Relaxed structures: Pm-3m SrTiO3(100) on I-42m Cu2HgSiTe4(001)

5 cells of SrTiO3(100) on 2 of Cu2HgSiTe4(001), with [02-1] along [110]; the film is strained by −0.8% and −0.8% in the plane and +0.7% along its normal. The learned potential PET-MAD placed the film on the substrate, for up to three pairs of terminations. DFT then relaxed up to 6 Å on each side of the interface, with the rest of the substrate held and the rest of the film rigid, and the same atoms of each slab alone.

The interface (16 Cu, 8 Hg, 75 O, 8 Si, 25 Sr, 32 Te and 25 Ti atoms), relaxed in r2SCAN+rVV10:
189
Lattice="6.1213 6.1213 0 -6.1213 6.1213 0 0 0 56" pbc="T T F"
Te -1.153 1.529 7.291
Te 1.196 4.625 7.291
Cu -3.062 6.167 7.263
Cu 3.059 6.167 7.263
Te -1.153 7.65 7.291
Te 1.196 10.746 7.291
Hg -3.069 9.167 8.789
Hg 3.053 9.167 8.789
Si -0.002 6.12 8.954
Si 6.12 6.12 8.954
Te -1.434 4.707 10.507
Te 4.687 4.707 10.507
Te -4.695 7.532 10.515
Te 1.426 7.532 10.515
Cu 0 3.061 11.86
Cu -3.061 6.121 11.86
Cu 3.061 6.121 11.86
Cu 0 9.182 11.86
Te -1.658 1.659 13.21
Te -4.463 4.463 13.21
Te 1.658 4.463 13.21
Te -1.659 7.78 13.21
Hg 0 0 14.808
Si -3.061 3.061 14.808
Si 3.061 3.061 14.808
Hg 0 6.121 14.808
Te 1.659 1.659 16.406
Te -1.659 4.463 16.406
Te 4.463 4.463 16.406
Te 1.658 7.78 16.406
Cu 0 3.061 17.757
Cu -3.061 6.121 17.757
Cu 3.061 6.121 17.757
Cu 0 9.182 17.757
Te -1.402 1.402 19.107
Te -4.719 4.719 19.107
Te 1.402 4.719 19.107
Te -1.402 7.523 19.107
Si 0 0 20.705
Hg -3.061 3.061 20.705
Hg 3.061 3.061 20.705
Si 0 6.121 20.705
Te 1.402 1.402 22.303
Te -1.402 4.719 22.303
Te 4.719 4.719 22.303
Te 1.402 7.523 22.303
Cu 0 3.061 23.653
Cu -3.061 6.121 23.653
Cu 3.061 6.121 23.653
Cu 0 9.182 23.653
Te -1.621 1.622 25.025
Te -4.495 4.495 25.026
Te 1.658 4.47 24.963
Te -1.654 7.77 24.962
Si -3.059 9.179 26.544
Si -3.056 3.059 26.562
Hg 0.003 6.122 26.556
Hg 0.001 12.239 26.773
Te -1.678 4.484 28.136
Te 1.693 7.752 28.135
Te 4.34 4.415 28.258
Te -4.331 7.815 28.255
Cu 0.497 3.67 29.247
Cu -0.482 8.562 29.247
O 0.671 4.31 31.047
O -0.641 7.914 31.046
O -3.043 3.05 31.219
O 4.363 5.587 31.215
O -4.328 6.637 31.216
Sr -0.651 1.772 31.325
Sr -1.843 5.51 31.31
Sr 1.876 6.715 31.308
Sr -3.046 9.172 31.299
Sr 0.684 10.453 31.324
O 1.232 2.451 33.079
Ti -3.044 3.051 33.068
O -1.189 3.667 33.096
Ti 0.627 4.273 33.114
O 2.463 4.878 33.092
Ti 4.308 5.498 33.082
O 0.017 6.112 33.057
Ti -4.275 6.726 33.082
O -2.429 7.345 33.094
Ti -0.594 7.952 33.114
O 1.223 8.556 33.094
O -1.199 9.772 33.079
O -3.649 4.888 33.179
O -6.104 6.111 33.212
O 3.683 7.335 33.18
Sr -0.607 1.81 35.118
O -3.044 3.051 35.109
O 0.632 4.287 35.051
Sr -1.847 5.49 35.113
O 4.282 5.465 35.106
Sr 1.881 6.734 35.113
O -4.249 6.757 35.106
O -0.598 7.937 35.051
Sr -3.044 9.172 35.116
Sr 0.641 10.413 35.118
O 1.241 2.439 37.039
Ti -3.044 3.051 37.039
O -1.207 3.663 37.039
Ti 0.629 4.275 37.039
O -3.656 4.887 37.039
O 2.466 4.887 37.039
Ti 4.302 5.499 37.039
O -6.104 6.112 37.039
O 0.017 6.112 37.039
Ti -4.268 6.724 37.039
O -2.431 7.336 37.039
O 3.69 7.336 37.039
Ti -0.595 7.948 37.039
O 1.241 8.56 37.039
O -1.207 9.784 37.039
Sr -0.595 1.827 39.003
O -3.044 3.051 39.003
O 0.629 4.275 39.003
Sr -1.819 5.499 39.003
O 4.302 5.499 39.003
O -4.268 6.724 39.003
Sr 1.853 6.724 39.003
O -0.595 7.948 39.003
Sr -3.044 9.172 39.003
Sr 0.629 10.396 39.003
O 1.241 2.439 40.968
Ti -3.044 3.051 40.968
O -1.207 3.663 40.968
Ti 0.629 4.275 40.968
O -3.656 4.887 40.968
O 2.466 4.887 40.968
Ti 4.302 5.499 40.968
O -6.104 6.112 40.968
O 0.017 6.112 40.968
Ti -4.268 6.724 40.968
O -2.431 7.336 40.968
O 3.69 7.336 40.968
Ti -0.595 7.948 40.968
O 1.241 8.56 40.968
O -1.207 9.784 40.968
Sr -0.595 1.827 42.932
O -3.044 3.051 42.932
O 0.629 4.275 42.932
Sr -1.819 5.499 42.932
O 4.302 5.499 42.932
O -4.268 6.724 42.932
Sr 1.853 6.724 42.932
O -0.595 7.948 42.932
Sr -3.044 9.172 42.932
Sr 0.629 10.396 42.932
O 1.236 2.451 44.881
O -1.213 3.681 44.88
Ti 0.636 4.252 44.862
O -3.661 4.899 44.881
O 2.46 4.906 44.88
Ti 4.309 5.476 44.862
O -6.11 6.13 44.88
O 0.012 6.124 44.881
Ti -4.261 6.7 44.862
O 3.685 7.348 44.881
O -2.437 7.354 44.88
Ti -0.588 7.925 44.862
O 1.235 8.579 44.88
Ti 3.085 9.149 44.862
O -1.212 9.797 44.881
O -3.046 3.063 46.838
O 0.626 4.287 46.838
O 4.299 5.512 46.838
O -4.271 6.736 46.838
O -0.598 7.96 46.838
Sr -0.589 1.807 46.935
Sr -1.814 5.48 46.935
Sr 1.859 6.704 46.935
Sr -3.038 9.152 46.935
Sr 0.635 10.377 46.935
Ti 0.639 4.229 48.685
Ti 4.311 5.453 48.685
Ti -4.259 6.677 48.685
Ti -0.586 7.901 48.685
Ti 3.087 9.126 48.685
O 0.01 0.029 48.781
O 1.234 2.477 48.781
O -1.214 3.702 48.781
O -3.663 4.925 48.781
O 2.459 4.926 48.781
O 0.01 6.15 48.781
O -2.438 7.375 48.781
O 3.683 7.374 48.781
O 1.235 8.599 48.781
O -1.214 9.822 48.781

The strained slab of Pm-3m SrTiO3(100) alone (75 O, 25 Sr and 25 Ti atoms), relaxed in r2SCAN+rVV10:
125
Lattice="6.1213 6.1213 0 -6.1213 6.1213 0 0 0 30.72" pbc="T T F"
O -3.039 3.049 6.547
O 0.634 4.273 6.547
O 4.306 5.497 6.547
O -4.263 6.721 6.547
O -0.591 7.946 6.547
Sr -0.591 1.827 6.748
Sr -1.815 5.499 6.748
Sr 1.858 6.724 6.748
Sr -3.039 9.172 6.748
Sr 0.634 10.396 6.748
O 1.245 2.437 8.507
Ti -3.04 3.05 8.464
O -1.203 3.661 8.507
Ti 0.633 4.275 8.464
O -3.652 4.885 8.507
O 2.47 4.885 8.507
Ti 4.306 5.499 8.464
O -6.1 6.11 8.507
O 0.021 6.11 8.507
Ti -4.264 6.723 8.464
O -2.427 7.334 8.507
O 3.694 7.334 8.507
Ti -0.591 7.947 8.464
O 1.246 8.558 8.507
O -1.203 9.783 8.507
Sr -0.59 1.826 10.517
O -3.039 3.049 10.475
O 0.633 4.274 10.475
Sr -1.814 5.498 10.517
O 4.306 5.498 10.475
O -4.264 6.722 10.475
Sr 1.859 6.723 10.517
O -0.591 7.946 10.475
Sr -3.038 9.171 10.517
Sr 0.635 10.395 10.517
O 1.246 2.438 12.426
Ti -3.039 3.05 12.426
O -1.203 3.662 12.426
Ti 0.634 4.274 12.426
O -3.651 4.886 12.426
O 2.47 4.886 12.426
Ti 4.306 5.498 12.426
O -6.1 6.11 12.426
O 0.021 6.11 12.426
Ti -4.263 6.722 12.426
O -2.427 7.335 12.426
O 3.694 7.335 12.426
Ti -0.591 7.947 12.426
O 1.246 8.559 12.426
O -1.203 9.783 12.426
Sr -0.591 1.825 14.39
O -3.039 3.05 14.39
O 0.634 4.274 14.39
Sr -1.815 5.498 14.39
O 4.306 5.498 14.39
O -4.263 6.722 14.39
Sr 1.858 6.722 14.39
O -0.591 7.947 14.39
Sr -3.039 9.171 14.39
Sr 0.634 10.395 14.39
O 1.246 2.438 16.355
Ti -3.039 3.05 16.355
O -1.203 3.662 16.355
Ti 0.634 4.274 16.355
O -3.651 4.886 16.355
O 2.47 4.886 16.355
Ti 4.306 5.498 16.355
O -6.1 6.11 16.355
O 0.021 6.11 16.355
Ti -4.263 6.722 16.355
O -2.427 7.335 16.355
O 3.694 7.335 16.355
Ti -0.591 7.947 16.355
O 1.246 8.559 16.355
O -1.203 9.783 16.355
Sr -0.591 1.825 18.319
O -3.039 3.05 18.319
O 0.634 4.274 18.319
Sr -1.815 5.498 18.319
O 4.306 5.498 18.319
O -4.263 6.722 18.319
Sr 1.858 6.722 18.319
O -0.591 7.947 18.319
Sr -3.039 9.171 18.319
Sr 0.634 10.395 18.319
Ti 0.64 4.251 20.249
Ti 4.313 5.475 20.249
Ti -4.257 6.699 20.249
Ti -0.584 7.923 20.249
Ti 3.089 9.148 20.249
O 1.24 2.45 20.268
O -1.209 3.68 20.267
O -3.656 4.898 20.268
O 2.464 4.904 20.267
O -6.106 6.129 20.267
O 0.016 6.122 20.268
O 3.689 7.347 20.268
O -2.433 7.353 20.267
O 1.24 8.577 20.267
O -1.208 9.795 20.268
O -3.042 3.062 22.226
O 0.631 4.286 22.226
O 4.303 5.51 22.226
O -4.266 6.734 22.226
O -0.594 7.959 22.226
Sr -0.585 1.806 22.322
Sr -1.809 5.478 22.322
Sr 1.864 6.703 22.322
Sr -3.034 9.151 22.322
Sr 0.639 10.375 22.322
Ti 0.643 4.227 24.072
Ti 4.316 5.452 24.072
Ti -4.254 6.676 24.072
Ti -0.581 7.9 24.072
Ti 3.091 9.124 24.072
O 0.015 0.028 24.168
O 1.239 2.475 24.168
O -1.21 3.701 24.168
O -3.659 4.924 24.168
O 2.463 4.925 24.168
O 0.014 6.148 24.168
O -2.434 7.373 24.168
O 3.687 7.372 24.168
O 1.239 8.598 24.168
O -1.21 9.821 24.168

The interface (16 Cu, 8 Hg, 75 O, 8 Si, 25 Sr, 32 Te and 25 Ti atoms), relaxed in r2SCAN+rVV10:
189
Lattice="6.1213 6.1213 0 -6.1213 6.1213 0 0 0 56" pbc="T T F"
Cu -3.062 6.167 7.248
Cu 3.059 6.167 7.248
Te -1.153 1.529 7.276
Te 1.196 4.625 7.276
Te -1.153 7.65 7.276
Te 1.196 10.746 7.276
Hg -3.069 9.167 8.774
Hg 3.053 9.167 8.774
Si -0.002 6.12 8.939
Si 6.12 6.12 8.939
Te -1.434 4.707 10.492
Te 4.687 4.707 10.492
Te -4.695 7.532 10.5
Te 1.426 7.532 10.5
Cu 0 3.061 11.845
Cu -3.061 6.121 11.845
Cu 3.061 6.121 11.845
Cu 0 9.182 11.845
Te -1.658 1.659 13.195
Te -4.463 4.463 13.195
Te 1.658 4.463 13.195
Te -1.659 7.78 13.195
Hg 0 0 14.793
Si -3.061 3.061 14.793
Si 3.061 3.061 14.793
Hg 0 6.121 14.793
Te 1.659 1.659 16.391
Te -1.659 4.463 16.391
Te 4.463 4.463 16.391
Te 1.658 7.78 16.391
Cu 0 3.061 17.741
Cu -3.061 6.121 17.741
Cu 3.061 6.121 17.741
Cu 0 9.182 17.741
Te -1.402 1.402 19.092
Te -4.719 4.719 19.092
Te 1.402 4.719 19.092
Te -1.402 7.523 19.092
Si 0 0 20.69
Hg -3.061 3.061 20.69
Hg 3.061 3.061 20.69
Si 0 6.121 20.69
Te 1.402 1.402 22.288
Te -1.402 4.719 22.288
Te 4.719 4.719 22.288
Te 1.402 7.523 22.288
Cu 0 3.061 23.638
Cu -3.061 6.121 23.638
Cu 3.061 6.121 23.638
Cu 0 9.182 23.638
Te -1.635 1.638 24.997
Te 1.642 4.474 24.995
Te -1.632 7.757 24.963
Te 1.64 10.595 24.968
Si -3.032 3.104 26.543
Si -3.09 9.116 26.535
Hg -6.101 6.115 26.65
Hg -0.036 6.102 26.642
Te -1.774 4.546 28.212
Te 4.323 4.452 28.166
Te -4.335 7.664 28.197
Te 1.821 7.727 28.155
Cu -0.021 3.013 29.087
Cu -0.006 9.131 29.169
O 0.008 2.956 31.062
O 0.014 9.08 31.108
O -3.655 4.171 31.164
O 2.446 4.179 31.222
O -1.212 5.426 31.212
O 4.912 5.425 31.231
Ti -3.065 6.046 31.223
O -4.887 6.61 31.178
O 1.233 6.611 31.206
O -2.439 7.864 31.162
O 3.699 7.851 31.224
Ti 1.914 8.497 31.173
Ti -1.916 9.707 31.18
Ti -0.611 1.08 31.271
Ti 0.599 4.872 31.266
Sr 1.839 2.355 33.014
Sr -1.833 3.585 33.014
Sr 3.059 6.03 33.034
Sr -0.606 7.292 32.993
Sr 0.616 10.889 32.997
O -0.556 1.182 33.101
O 0.594 4.747 33.103
O -3.063 6.028 33.076
O 1.817 8.482 33.08
O -1.801 9.676 33.084
O -3.655 4.188 35.044
O 2.461 4.191 35.044
O 4.91 5.418 35.034
O 1.236 6.632 35.04
O -2.442 7.86 35.047
O 3.686 7.857 35.038
Ti 1.834 8.476 35.046
Ti -1.836 9.698 35.046
Ti -0.608 1.13 35.081
O 0.012 2.964 35.087
Ti 0.608 4.801 35.079
O -1.215 5.415 35.052
Ti -3.061 6.027 35.068
O -4.884 6.633 35.062
O 0.012 9.085 35.066
O -0.605 1.128 37.002
Sr 1.844 2.352 37.002
Sr -1.829 3.577 37.002
O 0.619 4.801 37.002
O -3.053 6.025 37.002
Sr 3.068 6.025 37.002
Sr -0.605 7.249 37.002
O 1.844 8.474 37.002
O -1.829 9.698 37.002
Sr 0.619 10.922 37.002
Ti -0.605 1.128 38.966
O 0.007 2.965 38.966
O -3.666 4.189 38.966
O 2.456 4.189 38.966
Ti 0.619 4.801 38.966
O -1.217 5.413 38.966
O 4.904 5.413 38.966
Ti -3.053 6.025 38.966
O -4.89 6.637 38.966
O 1.232 6.637 38.966
O -2.441 7.862 38.966
O 3.68 7.862 38.966
Ti 1.844 8.474 38.966
O 0.007 9.086 38.966
Ti -1.829 9.698 38.966
O -0.605 1.128 40.93
Sr 1.844 2.352 40.93
Sr -1.829 3.577 40.93
O 0.619 4.801 40.93
O -3.053 6.025 40.93
Sr 3.068 6.025 40.93
Sr -0.605 7.249 40.93
O 1.844 8.474 40.93
O -1.829 9.698 40.93
Sr 0.619 10.922 40.93
Ti -0.605 1.128 42.895
O 0.007 2.965 42.895
O -3.666 4.189 42.895
O 2.456 4.189 42.895
Ti 0.619 4.801 42.895
O -1.217 5.413 42.895
O 4.904 5.413 42.895
Ti -3.053 6.025 42.895
O -4.89 6.637 42.895
O 1.232 6.637 42.895
O -2.441 7.862 42.895
O 3.68 7.862 42.895
Ti 1.844 8.474 42.895
O 0.007 9.086 42.895
Ti -1.829 9.698 42.895
O -0.604 1.127 44.838
Sr 1.842 2.355 44.8
Sr -1.831 3.579 44.8
O 0.62 4.799 44.838
O -3.053 6.024 44.838
Sr 3.066 6.028 44.8
Sr -0.607 7.252 44.8
O 1.845 8.472 44.838
O -1.828 9.696 44.838
Sr 0.618 10.925 44.8
O 0.008 2.963 46.812
O -3.665 4.188 46.812
O 2.456 4.186 46.812
O -1.217 5.41 46.812
O 4.905 5.412 46.812
O -4.89 6.635 46.812
O 1.232 6.636 46.812
O -2.441 7.86 46.812
O 3.68 7.859 46.812
O 0.007 9.083 46.812
Ti -0.613 1.129 46.855
Ti 0.611 4.802 46.855
Ti -3.062 6.026 46.855
Ti 1.835 8.475 46.855
Ti -1.837 9.699 46.855
Sr 1.837 2.356 48.57
Sr -1.836 3.58 48.57
Sr 3.061 6.029 48.57
Sr -0.612 7.253 48.57
Sr 0.613 10.926 48.57
O -0.603 1.125 48.767
O 0.621 4.798 48.767
O -3.051 6.022 48.767
O 1.846 8.471 48.767
O -1.827 9.695 48.767

The strained slab of Pm-3m SrTiO3(100) alone (75 O, 25 Sr and 25 Ti atoms), relaxed in r2SCAN+rVV10:
125
Lattice="6.1213 6.1213 0 -6.1213 6.1213 0 0 0 30.72" pbc="T T F"
Ti -0.649 1.101 6.643
O 0.046 2.977 6.558
O -3.627 4.201 6.558
O 2.494 4.202 6.559
Ti 0.575 4.773 6.643
O -1.179 5.426 6.558
O 4.943 5.426 6.558
Ti -3.098 5.997 6.643
O 1.27 6.65 6.558
O -4.851 6.65 6.558
O -2.403 7.874 6.558
O 3.718 7.875 6.558
Ti 1.799 8.446 6.643
O 0.045 9.098 6.559
Ti -1.874 9.67 6.643
Sr 1.83 2.34 8.386
Sr -1.843 3.564 8.386
Sr 3.054 6.013 8.385
Sr -0.619 7.237 8.386
Sr 0.606 10.91 8.385
O -0.594 1.127 8.492
O 0.63 4.8 8.492
O -3.042 6.024 8.492
O 1.855 8.473 8.492
O -1.818 9.697 8.492
Ti -0.615 1.117 10.47
O 0.016 2.96 10.458
O -3.657 4.185 10.458
O 2.462 4.187 10.458
Ti 0.609 4.79 10.47
O -1.211 5.412 10.458
O 4.912 5.409 10.458
Ti -3.064 6.014 10.47
O -4.884 6.635 10.458
O 1.24 6.633 10.458
O -2.433 7.857 10.458
O 3.686 7.86 10.458
Ti 1.833 8.463 10.47
O 0.013 9.084 10.458
Ti -1.839 9.687 10.47
O -0.604 1.123 12.405
Sr 1.844 2.347 12.405
Sr -1.828 3.571 12.405
O 0.62 4.795 12.405
O -3.053 6.02 12.405
Sr 3.069 6.02 12.405
Sr -0.604 7.244 12.405
O 1.844 8.468 12.405
O -1.828 9.692 12.405
Sr 0.62 10.917 12.405
Ti -0.604 1.123 14.369
O 0.008 2.959 14.369
O -3.665 4.183 14.369
O 2.457 4.183 14.369
Ti 0.62 4.795 14.369
O -1.216 5.407 14.369
O 4.905 5.407 14.369
Ti -3.053 6.02 14.369
O -4.889 6.632 14.369
O 1.232 6.632 14.369
O -2.441 7.856 14.369
O 3.681 7.856 14.369
Ti 1.844 8.468 14.369
O 0.008 9.08 14.369
Ti -1.828 9.692 14.369
O -0.604 1.123 16.334
Sr 1.844 2.347 16.334
Sr -1.828 3.571 16.334
O 0.62 4.795 16.334
O -3.053 6.02 16.334
Sr 3.069 6.02 16.334
Sr -0.604 7.244 16.334
O 1.844 8.468 16.334
O -1.828 9.692 16.334
Sr 0.62 10.917 16.334
Ti -0.604 1.123 18.298
O 0.008 2.959 18.298
O -3.665 4.183 18.298
O 2.457 4.183 18.298
Ti 0.62 4.795 18.298
O -1.216 5.407 18.298
O 4.905 5.407 18.298
Ti -3.053 6.02 18.298
O -4.889 6.632 18.298
O 1.232 6.632 18.298
O -2.441 7.856 18.298
O 3.681 7.856 18.298
Ti 1.844 8.468 18.298
O 0.008 9.08 18.298
Ti -1.828 9.692 18.298
O -0.603 1.121 20.242
Sr 1.843 2.349 20.204
Sr -1.83 3.574 20.204
O 0.621 4.794 20.242
O -3.052 6.018 20.242
Sr 3.067 6.022 20.204
Sr -0.606 7.246 20.204
O 1.845 8.467 20.242
O -1.827 9.691 20.242
Sr 0.619 10.919 20.204
O 0.009 2.958 22.215
O -3.664 4.182 22.215
O 2.457 4.181 22.215
O -1.216 5.405 22.215
O 4.906 5.406 22.215
O -4.889 6.629 22.215
O 1.233 6.63 22.215
O -2.44 7.855 22.215
O 3.681 7.853 22.215
O 0.008 9.078 22.215
Ti -0.612 1.124 22.259
Ti 0.612 4.796 22.259
Ti -3.061 6.021 22.259
Ti 1.836 8.469 22.259
Ti -1.837 9.694 22.259
Sr 1.838 2.35 23.974
Sr -1.835 3.574 23.974
Sr 3.062 6.023 23.974
Sr -0.611 7.247 23.974
Sr 0.613 10.92 23.974
O -0.602 1.119 24.171
O 0.622 4.792 24.171
O -3.051 6.016 24.171
O 1.846 8.465 24.171
O -1.826 9.689 24.171
